Relaxed surfaces of Li2BeNb4O8 (R-3m)

Miller indices refer to the conventional cell with roughly a = 5.8 Å, c = 30.2 Å. A slab's termination, or an adsorbate's site, needn't be the most stable one. Unless it was free, the lattice is the bulk crystal's, which may come from another functional.

A (0001) slab (4 Be, 8 Li, 16 Nb and 32 O atoms), relaxed in r2SCAN:
60
Lattice="5.8129 0 0 -2.9064 5.0341 0 0 0 34.4116" pbc="T T F"
Be 0 0 7.664
O 0 1.52 8.133
O -1.59 4.274 8.133
O 1.59 4.274 8.133
O 2.906 1.678 8.318
Nb 0 3.356 9.394
Nb 1.474 0.851 9.536
Nb 4.339 0.851 9.536
Nb 2.906 3.332 9.536
O 0 1.712 10.808
O -1.424 4.178 10.808
O 1.424 4.178 10.808
O 2.906 1.678 10.876
Li 0 0 12.102
Li -1.449 2.52 12.115
Li 1.449 2.52 12.115
Li 0 5.029 12.115
O 1.476 0.852 13.402
O 4.337 0.852 13.402
O 2.906 3.33 13.402
O 0 3.356 13.385
Nb 0 1.674 14.69
Nb -1.457 4.197 14.69
Nb 1.457 4.197 14.69
Nb 2.906 1.678 14.814
O 1.314 0.759 16.038
O 4.499 0.759 16.038
O 0 3.356 16.008
O 2.906 3.517 16.038
Be 0 0 16.835
Be 0 3.356 17.577
O 0 0 18.404
O -1.314 2.597 18.373
O 1.314 2.597 18.373
O 0 4.873 18.373
Nb 2.906 1.678 19.598
Nb 0 1.682 19.722
Nb -1.45 4.193 19.722
Nb 1.45 4.193 19.722
O 0 0 21.027
O 2.906 0.026 21.01
O 1.476 2.504 21.01
O 4.337 2.504 21.01
Li 1.449 0.836 22.297
Li 4.364 0.836 22.297
Li 0 3.356 22.31
Li 2.906 3.361 22.297
O 2.906 1.678 23.536
O 0 1.645 23.603
O -1.482 4.212 23.603
O 1.482 4.212 23.603
Nb 2.906 0.024 24.876
Nb 1.474 2.505 24.876
Nb 4.339 2.505 24.876
Nb 0 0 25.017
O 2.906 1.678 26.093
O 0 1.836 26.279
O -1.316 4.116 26.279
O 1.316 4.116 26.279
Be 0 3.356 26.747
